Relaxed structures from a DFT study of an O vacancy holding one H in amorphous In-Ga-Zn oxide (In:Ga:Zn = 3:1:2)

They can include metastable forms and reference structures, such as a clean host or a free molecule. Learned potentials proposed many of the starting structures, and made any amorphous part.

A periodic cell (Ga12HIn36O95Zn24, charge -1), relaxed in HSE06:
168
Lattice="12.8724 0 0 0 12.8724 0 0 0 12.8724" pbc="T T T"
O 0.607 2.985 0.079
O 8.322 9.374 0.06
O 4.645 2.282 0.201
O 8.895 5.131 0.232
In 1.754 7.486 0.444
Zn 8.128 11.404 0.419
In 2.459 11.963 0.353
O 3.885 10.573 0.528
In 11.649 11.783 0.551
Zn 2.292 2.063 0.652
Ga 11.841 2.374 0.943
Ga 7.154 5.305 1.088
In 5.811 0.883 1.163
Zn 8.508 2.411 1.154
O 11.906 5.07 1.151
O 7.479 7.09 1.329
Ga 11.939 8.582 1.444
O 12.171 0.61 1.531
Ga 4.982 7.442 1.499
In 4.62 3.938 1.61
Ga 0.817 4.462 1.557
O 10.376 7.625 1.582
O 2.588 3.663 1.835
Zn 10.121 4.908 1.781
O 3.205 7.287 1.824
O 7.126 3.684 1.891
O 2.311 0.519 1.979
O 10.211 2.852 2.019
In 7.56 9.057 2.017
O 7.24 11.067 2.046
O 11.614 10.28 2.141
O 0.742 8.327 2.163
O 7.567 1.112 2.276
O 5.451 5.761 2.253
Zn 4.68 10.592 2.251
O 12.753 2.897 2.645
O 5.572 8.803 2.609
O 5.066 12.493 2.686
O 5.001 2.371 3.002
O 1.111 5.414 3.204
In 0.52 0.834 3.336
O 9.21 5.447 3.368
In 2.255 8.109 3.511
In 3.674 0.888 3.615
In 7.137 12.402 3.614
In 6.976 2.729 3.723
Ga 11.096 2.851 3.651
In 9.821 7.361 3.669
O 3.407 9.953 3.663
O 8.64 9.008 3.783
Zn 2.304 3.984 4.095
In 12.37 10.04 4.146
O 0.834 11.767 4.127
Zn 5.596 5.834 4.233
O 11.695 7.79 4.329
O 11.6 1.303 4.556
O 2.121 1.96 4.579
O 8.928 11.853 4.577
O 8.953 2.672 4.706
In 5.055 8.952 4.729
O 4.043 4.685 4.757
In 12.744 5.904 4.771
O 3.629 7.342 4.834
O 6.423 10.689 4.857
O 11.296 4.199 4.964
O 6.747 1.028 5.119
O 6.808 4.35 5.121
O 6.357 7.383 5.116
O 1.114 9.045 5.101
Ga 8.236 10.242 5.06
Zn 10.562 12.648 5.19
In 8.995 4.727 5.335
In 2.381 10.854 5.292
O 3.657 12.658 5.478
O 1.626 5.1 5.85
O 9.291 6.802 5.818
O 11.489 11.048 5.829
Ga 8.175 1.648 6.109
Zn 5.184 3.82 6.093
Ga 3.217 6.035 6.068
Zn 5.266 11.66 6.176
O 4.153 10.029 6.361
In 11.189 2.582 6.567
O 9.74 0.904 6.68
In 2.688 1.302 6.68
O 12.659 6.657 6.753
In 7.559 7.511 6.754
O 8.484 9.648 6.781
Zn 10.832 7.256 6.886
O 4.484 2.416 7.202
In 0.8 8.466 7.224
O 9.459 3.943 7.272
Zn 10.23 10.336 7.273
O 1.558 10.519 7.294
O 0.854 0.458 7.398
O 4.378 5.233 7.354
O 2.682 7.411 7.488
O 7.397 2.227 7.716
O 1.829 2.97 7.738
Zn 0.859 5.132 7.669
Zn 4.288 8.662 7.747
O 11.532 8.972 7.711
In 12.717 11.595 7.792
O 6.29 12.031 7.758
H 12.193 4.511 7.96
O 6.223 8.519 7.979
O 7.396 5.81 8.058
Ga 0.265 2.061 8.16
In 5.684 1.082 8.302
Ga 7.764 3.926 8.48
O 10.797 11.807 8.491
O 3.535 0.303 8.553
Zn 9.68 0.694 8.599
In 7.141 10.329 8.595
In 3.51 3.863 8.701
O 10.209 6.633 8.672
Zn 5.607 5.93 8.756
In 2.862 11.234 8.967
In 10.77 4.53 9.07
O 10.473 2.304 9.38
O 6 3.927 9.439
O 1.88 5.215 9.384
O 3.514 9.309 9.408
O 0.541 8.135 9.489
Zn 8.566 6.43 9.727
In 2.51 7.268 9.711
In 11.148 8.211 9.701
O 8.828 9.772 9.703
O 0.919 11.364 9.761
O 8.554 12.725 9.903
O 8.834 4.442 9.967
O 0.352 2.057 10.055
O 4.438 6.553 10.084
O 5.592 1.141 10.387
Zn 3.448 1.041 10.498
O 6.098 10.278 10.545
In 10.101 11.397 10.546
O 3.327 3.079 10.612
O 12.121 4.63 10.699
Ga 11.467 1.838 10.821
O 11.426 9.857 10.874
O 3.662 11.644 10.947
Zn 0.709 0.015 10.959
In 1.231 3.893 11.042
O 7.536 7.207 11.094
In 0.59 9.656 11.115
Zn 5.554 12.083 11.085
O 11.687 0.057 11.219
Zn 7.564 9.18 11.164
Zn 7.784 0.838 11.256
O 10.422 6.972 11.297
In 5.63 3.161 11.364
Zn 5.702 6.574 11.531
In 4.225 9.561 11.502
O 2.348 8.497 11.607
Zn 9.165 3.744 11.737
O 2.197 0.759 11.992
O 7.679 2.484 12.167
In 12.036 6.025 12.211
O 10.699 2.571 12.312
O 6.706 12.605 12.543
O 5.787 4.906 12.62
O 5.146 8.041 12.649
O 12.654 8.067 12.636
O 9.788 11.85 12.607
O 1.305 5.538 12.671
O 0.648 11.128 12.675
In 9.037 7.339 12.77

A periodic cell (Ga12HIn36O95Zn24, charge +1), relaxed in r2SCAN:
168
Lattice="12.8724 0 0 0 12.8724 0 0 0 12.8724" pbc="T T T"
O 0.585 3.111 0.099
O 8.39 9.326 0.101
O 4.62 2.053 0.187
Zn 8.268 11.267 0.324
O 8.895 5.122 0.428
In 1.897 7.496 0.374
O 3.797 10.668 0.447
In 2.285 11.983 0.499
Zn 2.34 2.125 0.574
In 11.432 11.755 0.555
Ga 11.778 2.365 0.804
In 5.768 0.526 0.898
O 12.215 0.614 1.245
Zn 8.274 2.455 1.223
O 12.017 5.243 1.158
In 4.769 3.93 1.391
O 7.338 7.166 1.387
Ga 11.798 8.557 1.461
O 2.645 3.768 1.647
Ga 4.965 7.47 1.56
Ga 0.729 4.317 1.705
Zn 10.292 4.899 1.832
O 10.292 7.548 1.757
O 10.088 2.803 1.85
Ga 7.5 5.438 1.935
O 2.226 0.58 1.985
O 6.935 3.713 1.973
O 3.095 7.483 1.959
O 11.331 10.293 1.98
O 7.793 11.113 2.145
O 7.271 1.111 2.226
In 7.656 9.076 2.166
Zn 4.34 10.461 2.236
O 5.369 5.809 2.357
O 12.605 2.89 2.558
O 5.56 8.939 2.568
O 4.984 12.34 2.56
O 0.311 8.546 2.684
In 0.427 0.937 3.217
O 4.646 2.607 3.159
O 8.926 5.402 3.228
O 1.189 5.231 3.314
In 3.659 0.821 3.524
Ga 10.501 2.472 3.646
In 6.989 12.33 3.55
Zn 2.683 3.873 3.712
In 2.015 7.999 3.716
O 3.221 9.932 3.705
In 6.628 2.614 3.798
In 9.895 7.226 3.869
O 8.728 8.96 3.95
In 12.424 10.159 3.907
O 0.758 11.875 4.106
O 11.419 0.985 4.161
Zn 5.279 5.918 4.325
O 2.09 2.025 4.432
O 8.706 2.384 4.482
In 4.993 9.037 4.723
O 10.838 3.877 4.832
In 12.697 5.027 4.873
O 11.645 6.832 4.885
O 3.583 7.379 4.899
O 6.466 10.665 4.886
O 3.786 4.74 5.021
O 8.681 12.202 5.003
O 6.456 0.845 5.074
O 6.662 4.348 5.069
O 6.271 7.418 5.055
Ga 8.372 10.343 5.115
O 10.862 10.592 5.199
O 0.996 9.172 5.251
In 2.28 10.98 5.341
Zn 10.676 12.491 5.26
In 8.795 4.499 5.354
O 3.577 12.765 5.458
H 0.203 3.109 5.68
Ga 8.271 1.074 5.828
O 9.145 6.57 5.804
Zn 5.298 11.857 6.117
Zn 5.167 3.998 6.241
O 1.254 5.84 6.218
Ga 3.064 6.162 6.217
O 4.087 10.225 6.316
In 2.811 1.69 6.394
O 10.125 1.037 6.575
In 11.605 2.547 6.673
In 7.548 7.536 6.652
Zn 10.918 6.714 6.764
O 8.452 9.584 6.815
Zn 10.442 9.927 6.988
O 4.634 2.384 7.092
O 11.873 4.737 7.328
In 0.819 8.672 7.298
O 9.034 4.042 7.386
O 4.423 5.481 7.413
O 1.404 10.852 7.374
O 0.223 1.012 7.452
O 7.711 1.675 7.492
O 11.609 8.482 7.467
O 2.654 7.619 7.583
Zn 4.158 8.899 7.674
O 2.063 3.2 7.761
Zn 0.857 4.886 7.857
O 6.071 8.509 7.895
O 5.952 11.98 7.955
O 7.26 6.064 8.242
O 10.78 11.391 8.166
In 5.899 1.263 8.289
In 12.679 12.022 8.316
Zn 9.373 1.166 8.431
In 7.109 10.292 8.517
O 2.803 0.609 8.618
Ga 7.64 4.217 8.552
Zn 5.509 6.73 8.64
Ga 1.345 1.791 8.709
O 10.081 6.679 8.657
O 10.811 2.469 8.892
In 3.789 4.284 9.017
In 10.636 4.623 9.02
In 2.869 11.334 8.966
O 6.045 3.566 9.242
O 1.878 5.301 9.437
O 3.503 9.369 9.427
O 0.468 8.209 9.512
In 11.057 8.248 9.615
O 8.781 9.723 9.681
O 8.64 0.049 9.797
Zn 8.512 6.533 9.812
In 2.454 7.344 9.782
O 1.007 11.396 9.955
O 8.766 4.49 10.091
O 4.357 6.34 10.085
In 10.069 11.427 10.202
O 5.487 1.098 10.313
O 0.554 2.185 10.278
O 11.716 0.124 10.377
Ga 11.561 1.986 10.5
O 6.131 10.175 10.516
Zn 3.485 1.002 10.649
O 3.339 3.08 10.647
O 12.091 4.652 10.575
O 11.35 9.899 10.826
O 3.843 11.783 10.779
Zn 5.8 12.084 10.768
In 1.31 4.022 11.112
O 7.441 7.194 11.206
Zn 7.61 9.167 11.2
In 0.504 9.664 11.168
Zn 0.572 12.846 11.234
In 5.721 2.973 11.341
O 10.422 7.065 11.357
In 4.245 9.66 11.476
Zn 8.38 0.709 11.556
Zn 5.626 6.445 11.628
O 2.327 8.64 11.593
Zn 9.121 3.795 11.861
O 2.141 0.725 12.064
O 10.717 2.492 12.061
In 12.087 6.073 12.113
O 7.725 2.389 12.191
O 1.351 5.773 12.297
O 9.741 12.13 12.308
O 5.523 4.707 12.442
O 6.879 12.409 12.371
O 4.884 7.929 12.65
O 0.477 11.226 12.666
In 8.958 7.236 12.832
O 12.753 8.121 12.807

A periodic cell (Ga12HIn36O95Zn24, charge +1), relaxed in HSE06:
168
Lattice="12.8724 0 0 0 12.8724 0 0 0 12.8724" pbc="T T T"
O 0.589 3.115 0.094
O 8.364 9.323 0.115
O 4.652 2.06 0.162
In 1.931 7.478 0.331
Zn 8.265 11.263 0.341
O 8.911 5.131 0.427
O 3.71 10.601 0.458
In 2.278 11.986 0.494
Zn 2.329 2.124 0.579
In 11.435 11.754 0.568
Ga 11.786 2.355 0.797
In 5.796 0.57 0.909
O 12.236 0.607 1.212
Zn 8.283 2.471 1.23
O 12.029 5.231 1.161
In 4.775 3.932 1.372
O 7.368 7.162 1.404
Ga 11.817 8.561 1.488
O 2.661 3.768 1.638
Ga 4.923 7.47 1.567
Ga 0.729 4.291 1.709
Zn 10.303 4.89 1.835
O 10.31 7.554 1.767
O 10.101 2.805 1.85
Ga 7.534 5.435 1.919
O 2.228 0.564 1.989
O 6.937 3.727 1.975
O 3.056 7.502 1.956
O 11.357 10.303 1.985
O 7.295 1.115 2.229
In 7.637 9.071 2.172
Zn 4.354 10.478 2.223
O 7.787 11.1 2.162
O 5.35 5.814 2.332
O 12.613 2.854 2.541
O 4.992 12.357 2.53
O 5.546 8.932 2.56
O 0.267 8.546 2.767
O 4.673 2.583 3.121
In 0.425 0.926 3.209
O 8.938 5.403 3.229
O 1.161 5.162 3.325
In 3.665 0.824 3.513
In 6.992 12.333 3.543
Ga 10.503 2.462 3.647
Zn 2.679 3.876 3.714
In 2.03 8.095 3.709
O 3.226 9.969 3.703
In 6.634 2.619 3.793
In 9.884 7.223 3.87
O 8.714 8.95 3.948
In 12.414 10.183 3.929
O 11.394 0.944 4.088
O 0.756 11.884 4.117
Zn 5.314 5.903 4.304
O 2.113 2.021 4.432
O 8.708 2.391 4.481
In 4.982 9.041 4.715
O 10.843 3.87 4.821
In 12.68 5.028 4.875
O 11.612 6.808 4.896
O 3.55 7.409 4.895
O 6.457 10.665 4.867
O 6.468 0.85 5.04
O 3.812 4.758 4.999
O 8.667 12.193 5.004
O 6.669 4.338 5.069
O 6.24 7.426 5.071
Ga 8.357 10.336 5.112
O 10.854 10.59 5.206
Zn 10.659 12.494 5.243
O 1.002 9.22 5.27
In 8.802 4.493 5.358
In 2.278 11.006 5.35
O 3.575 12.772 5.443
H 0.184 3.041 5.686
Ga 8.271 1.072 5.812
O 9.118 6.568 5.804
Zn 5.294 11.845 6.11
Zn 5.156 3.999 6.246
O 1.27 5.778 6.197
Ga 3.06 6.162 6.186
O 4.08 10.225 6.29
In 2.835 1.698 6.383
O 10.136 1.049 6.554
In 7.533 7.55 6.642
In 11.614 2.537 6.701
Zn 10.896 6.725 6.766
O 8.435 9.578 6.809
O 4.671 2.341 7.043
Zn 10.432 9.931 7
O 11.878 4.704 7.342
In 0.819 8.722 7.304
O 9.009 4.043 7.387
O 4.398 5.475 7.414
O 1.411 10.873 7.395
O 0.215 1 7.498
O 7.712 1.623 7.48
O 11.62 8.487 7.472
O 2.623 7.628 7.571
Zn 4.128 8.92 7.66
O 2.091 3.175 7.758
Zn 0.877 4.853 7.838
O 6.047 8.518 7.88
O 5.949 11.973 7.948
O 10.793 11.387 8.178
In 5.904 1.251 8.279
O 7.271 6.099 8.252
In 12.677 12.023 8.346
Zn 9.375 1.158 8.418
In 7.069 10.286 8.526
O 2.809 0.598 8.642
Ga 7.641 4.256 8.564
Zn 5.502 6.736 8.615
Ga 1.365 1.784 8.716
O 10.113 6.671 8.676
O 10.805 2.471 8.897
In 10.648 4.615 9.025
In 2.854 11.347 9.007
In 3.786 4.331 9.058
O 6.051 3.587 9.242
O 1.871 5.31 9.433
O 3.492 9.389 9.417
O 0.478 8.223 9.511
In 11.132 8.203 9.618
O 8.724 9.772 9.687
O 8.68 0.06 9.815
Zn 8.532 6.545 9.824
In 2.448 7.352 9.751
O 0.998 11.384 9.973
O 8.782 4.506 10.089
O 4.353 6.358 10.071
In 10.063 11.409 10.2
O 5.496 1.107 10.297
O 0.546 2.199 10.265
O 11.72 0.115 10.386
Ga 11.561 1.966 10.492
O 6.094 10.169 10.54
O 3.313 3.096 10.636
O 12.088 4.685 10.583
Zn 3.493 1.025 10.658
O 11.354 9.877 10.786
O 3.837 11.784 10.811
Zn 5.786 12.087 10.799
In 1.286 4.03 11.101
O 7.456 7.195 11.223
Zn 7.591 9.168 11.207
In 0.496 9.664 11.187
Zn 0.57 12.84 11.249
In 5.758 2.969 11.332
O 10.448 7.084 11.386
In 4.222 9.657 11.479
Zn 8.399 0.696 11.571
Zn 5.629 6.445 11.631
O 2.317 8.625 11.558
Zn 9.139 3.799 11.855
O 2.144 0.723 12.07
O 10.735 2.493 12.052
In 12.093 6.075 12.141
O 7.746 2.392 12.19
O 1.346 5.771 12.285
O 9.753 12.096 12.321
O 5.523 4.692 12.42
O 6.879 12.422 12.39
O 4.842 7.907 12.654
O 0.471 11.225 12.668
In 8.973 7.254 12.845
O 12.784 8.127 12.844

A periodic cell (Ga12HIn36O95Zn24, charge +1), relaxed in r2SCAN:
168
Lattice="12.8724 0 0 0 12.8724 0 0 0 12.8724" pbc="T T T"
O 0.605 3.115 0.123
O 8.312 9.371 0.061
O 4.617 2.248 0.195
O 8.928 5.108 0.232
In 1.654 7.479 0.428
Zn 7.985 11.31 0.444
O 3.888 10.653 0.522
In 11.451 11.822 0.51
Zn 2.272 2.084 0.632
In 2.309 11.889 0.629
Ga 11.812 2.369 0.885
O 12.048 5.23 1.029
Ga 7.172 5.293 1.08
In 5.785 0.843 1.164
Zn 8.499 2.464 1.204
O 7.469 7.075 1.301
Ga 4.912 7.425 1.43
Ga 11.872 8.628 1.399
O 12.131 0.622 1.479
In 4.62 3.93 1.573
O 10.347 7.617 1.593
Zn 10.259 5.011 1.72
Ga 0.71 4.34 1.753
O 3.129 7.248 1.776
O 10.233 2.913 1.947
O 2.559 3.679 1.851
O 7.087 3.685 1.898
In 7.522 9.007 2.038
O 2.218 0.563 2.068
O 11.475 10.32 2.079
O 7.103 11.021 2.089
O 5.415 5.773 2.215
O 0.674 8.444 2.187
Zn 4.762 10.601 2.226
O 7.559 1.108 2.279
O 5.507 8.759 2.578
O 12.669 2.912 2.682
O 5.044 12.501 2.733
O 4.973 2.38 3.005
O 1.15 5.508 3.172
In 0.453 0.84 3.335
O 9.24 5.447 3.293
In 2.267 8.145 3.472
In 3.646 0.902 3.607
O 3.387 10.002 3.639
In 7.125 12.431 3.65
In 6.936 2.737 3.732
Ga 10.918 2.791 3.704
In 9.794 7.38 3.663
O 8.621 9.043 3.789
Zn 2.378 4.065 4.068
In 12.346 9.992 4.109
O 0.786 11.736 4.1
Zn 5.547 5.896 4.193
O 11.649 7.875 4.391
O 11.627 1.295 4.582
O 2.116 2.052 4.563
O 9.101 2.73 4.582
O 8.907 11.854 4.624
In 12.866 6.134 4.75
In 5.031 8.983 4.725
O 11.342 4.444 4.782
O 4.096 4.682 4.784
O 3.649 7.336 4.799
O 6.366 10.741 4.907
O 6.845 4.376 5.101
O 6.377 7.418 5.071
O 1.107 8.966 5.139
Ga 8.173 10.247 5.071
O 6.897 1.115 5.164
Zn 10.587 12.609 5.173
In 8.961 4.788 5.283
In 2.324 10.855 5.299
O 3.615 12.71 5.513
H 11.646 4.087 5.65
O 1.669 5.104 5.774
O 9.279 6.851 5.771
O 11.445 10.99 5.814
Ga 8.397 1.745 6.071
Ga 3.236 6.073 6.1
Zn 5.269 3.911 6.151
Zn 5.202 11.705 6.233
O 4.087 10.066 6.366
In 2.862 1.571 6.513
O 9.907 0.908 6.681
In 7.545 7.494 6.747
O 12.602 6.455 6.84
O 8.343 9.621 6.809
Zn 10.818 7.211 6.856
In 11.639 2.208 6.973
O 4.636 2.429 7.222
O 9.27 4.088 7.236
Zn 10.139 10.261 7.181
O 4.495 5.354 7.343
In 0.748 8.388 7.288
O 1.463 10.57 7.3
O 0.155 0.671 7.467
Zn 0.898 4.812 7.549
O 2.622 7.378 7.491
Zn 4.085 8.696 7.718
O 11.492 8.944 7.677
O 7.67 2.148 7.77
O 1.873 2.946 7.764
In 12.553 11.533 7.833
O 6.075 12.039 7.905
O 6.054 8.413 7.992
O 7.321 5.894 8.165
In 5.921 1.24 8.383
Ga 7.722 3.99 8.464
O 10.592 11.699 8.455
O 2.791 0.467 8.606
Zn 9.466 0.666 8.575
Zn 5.554 6.52 8.644
O 10.196 6.578 8.622
In 7.035 10.279 8.606
Ga 1.227 1.503 8.725
In 10.743 4.448 8.815
In 3.789 4.133 8.932
In 2.728 11.187 8.986
O 10.693 2.148 9.114
O 1.855 5.147 9.223
O 6.022 3.672 9.397
O 3.407 9.22 9.441
O 0.434 8.117 9.526
In 11 8.248 9.668
O 8.758 9.652 9.686
Zn 8.606 6.355 9.787
O 0.778 11.347 9.795
O 8.883 4.349 9.936
In 2.34 7.143 9.914
O 8.419 12.726 9.936
O 4.316 6.224 10.067
O 0.491 1.94 10.319
O 5.421 1.102 10.374
O 12.092 4.527 10.435
In 9.978 11.348 10.487
O 3.261 3.04 10.635
O 6.079 10.225 10.557
Zn 3.438 0.984 10.684
Ga 11.502 1.778 10.712
O 3.721 11.693 10.764
In 1.27 3.92 10.976
O 11.278 9.836 10.975
Zn 5.655 12.096 10.965
O 7.483 7.13 11.102
In 0.471 9.633 11.149
O 10.359 6.925 11.234
Zn 7.499 9.088 11.184
Zn 0.651 12.719 11.212
O 11.589 12.862 11.196
In 5.78 3.021 11.406
Zn 5.64 6.47 11.493
In 4.164 9.626 11.501
Zn 8.221 0.649 11.648
Zn 9.211 3.743 11.725
O 2.279 8.628 11.678
O 1.385 5.887 11.904
In 12.084 6.006 11.953
O 2.184 0.64 12.158
O 7.773 2.414 12.204
O 10.745 2.553 12.192
O 6.662 12.574 12.539
O 5.83 4.833 12.594
O 5.071 7.988 12.562
O 12.575 8.068 12.625
O 9.531 12.076 12.553
O 0.525 11.159 12.709
In 9.041 7.317 12.767

A periodic cell (Ga12HIn36O95Zn24, charge +1), relaxed in HSE06:
168
Lattice="12.8724 0 0 0 12.8724 0 0 0 12.8724" pbc="T T T"
O 0.566 3.099 0.131
O 8.286 9.349 0.065
O 4.7 2.25 0.171
O 8.931 5.106 0.234
In 1.661 7.457 0.408
Zn 7.98 11.285 0.441
O 3.868 10.658 0.517
In 11.462 11.812 0.535
Zn 2.214 2.071 0.641
In 2.304 11.895 0.633
Ga 11.8 2.352 0.902
O 12.036 5.216 1.056
Ga 7.171 5.289 1.072
In 5.806 0.831 1.153
Zn 8.503 2.471 1.226
O 7.476 7.065 1.303
Ga 4.9 7.42 1.424
Ga 11.891 8.607 1.411
O 12.119 0.607 1.498
In 4.619 3.914 1.545
O 10.345 7.63 1.59
Zn 10.243 5 1.736
O 2.566 3.672 1.793
Ga 0.703 4.316 1.753
O 3.123 7.269 1.77
O 7.106 3.696 1.919
O 10.239 2.907 1.967
In 7.507 8.992 2.035
O 2.205 0.546 2.083
O 11.519 10.305 2.096
O 7.09 11.008 2.09
O 5.401 5.76 2.192
O 0.693 8.381 2.162
Zn 4.774 10.615 2.21
O 7.552 1.109 2.28
O 5.499 8.753 2.57
O 12.671 2.884 2.693
O 5.048 12.526 2.717
O 4.965 2.402 3.008
O 1.143 5.451 3.181
O 9.261 5.467 3.319
In 0.443 0.835 3.351
In 2.275 8.196 3.451
In 3.648 0.916 3.596
O 3.39 10.03 3.629
In 7.137 12.43 3.639
In 6.923 2.733 3.734
Ga 10.922 2.787 3.723
In 9.812 7.392 3.663
O 8.593 9.013 3.786
Zn 2.38 4.073 4.088
In 12.333 10.012 4.134
O 0.773 11.75 4.124
Zn 5.569 5.881 4.172
O 11.674 7.871 4.352
O 11.619 1.287 4.594
O 2.138 2.06 4.564
O 9.102 2.748 4.595
O 8.913 11.829 4.581
In 12.87 6.124 4.732
In 5.021 8.99 4.709
O 11.354 4.442 4.783
O 4.097 4.721 4.799
O 3.611 7.381 4.805
O 6.367 10.743 4.89
O 6.924 1.115 5.147
O 6.839 4.367 5.097
O 6.341 7.419 5.085
O 1.103 9.006 5.121
Ga 8.169 10.24 5.055
Zn 10.562 12.605 5.195
In 8.949 4.797 5.284
In 2.322 10.875 5.293
O 3.607 12.731 5.5
H 11.635 4.099 5.656
O 1.68 5.133 5.774
O 9.275 6.854 5.779
O 11.427 10.982 5.827
Ga 8.387 1.788 6.088
Ga 3.245 6.094 6.091
Zn 5.252 3.928 6.167
Zn 5.201 11.714 6.207
O 4.082 10.084 6.333
In 2.868 1.587 6.514
O 9.88 0.918 6.69
In 7.539 7.516 6.726
O 12.618 6.474 6.806
O 8.338 9.622 6.79
Zn 10.817 7.172 6.871
In 11.633 2.2 6.976
O 4.641 2.415 7.207
O 9.25 4.098 7.233
In 0.748 8.396 7.247
Zn 10.136 10.226 7.215
O 1.458 10.578 7.301
O 4.482 5.366 7.362
O 0.108 0.659 7.499
Zn 0.929 4.811 7.541
O 2.621 7.406 7.493
O 1.82 2.929 7.728
Zn 4.072 8.744 7.702
O 11.498 8.912 7.678
O 7.61 2.199 7.754
In 12.553 11.525 7.838
O 6.07 12.042 7.89
O 6.044 8.435 7.969
O 7.339 5.928 8.16
In 5.907 1.231 8.36
Ga 7.713 4.018 8.465
O 10.606 11.675 8.465
O 2.763 0.467 8.592
Zn 9.515 0.624 8.584
O 10.247 6.535 8.646
Zn 5.568 6.552 8.624
In 7 10.287 8.608
Ga 1.208 1.508 8.718
In 10.735 4.403 8.821
In 3.824 4.217 9.018
In 2.708 11.207 9.002
O 10.687 2.137 9.141
O 1.864 5.173 9.231
O 6.016 3.734 9.438
O 3.405 9.254 9.433
O 0.463 8.125 9.51
In 11.119 8.159 9.668
O 8.697 9.7 9.678
Zn 8.635 6.355 9.792
O 0.774 11.334 9.806
O 8.88 4.346 9.934
In 2.361 7.179 9.858
O 8.462 12.726 9.955
O 4.328 6.258 10.057
O 5.429 1.123 10.349
O 0.48 1.926 10.321
O 12.085 4.534 10.441
In 9.976 11.304 10.488
O 3.195 3.047 10.611
O 6.048 10.225 10.564
Zn 3.44 1.018 10.689
Ga 11.502 1.752 10.728
O 3.718 11.711 10.761
O 11.29 9.796 10.908
In 1.241 3.924 10.965
Zn 5.649 12.11 10.964
O 7.499 7.131 11.101
Zn 7.483 9.087 11.175
In 0.472 9.631 11.164
Zn 0.649 12.714 11.216
O 11.588 12.843 11.217
O 10.376 6.918 11.255
In 5.875 3.006 11.413
Zn 5.655 6.472 11.501
In 4.152 9.634 11.502
Zn 8.273 0.623 11.674
Zn 9.236 3.746 11.726
O 2.278 8.606 11.655
O 1.351 5.84 11.959
In 12.075 5.98 11.994
O 2.188 0.636 12.17
O 7.817 2.399 12.209
O 10.743 2.53 12.203
O 6.68 12.572 12.532
O 5.853 4.824 12.585
O 5.057 7.986 12.559
O 12.58 8.067 12.622
O 9.557 12.017 12.569
O 0.528 11.153 12.718
In 9.043 7.316 12.77
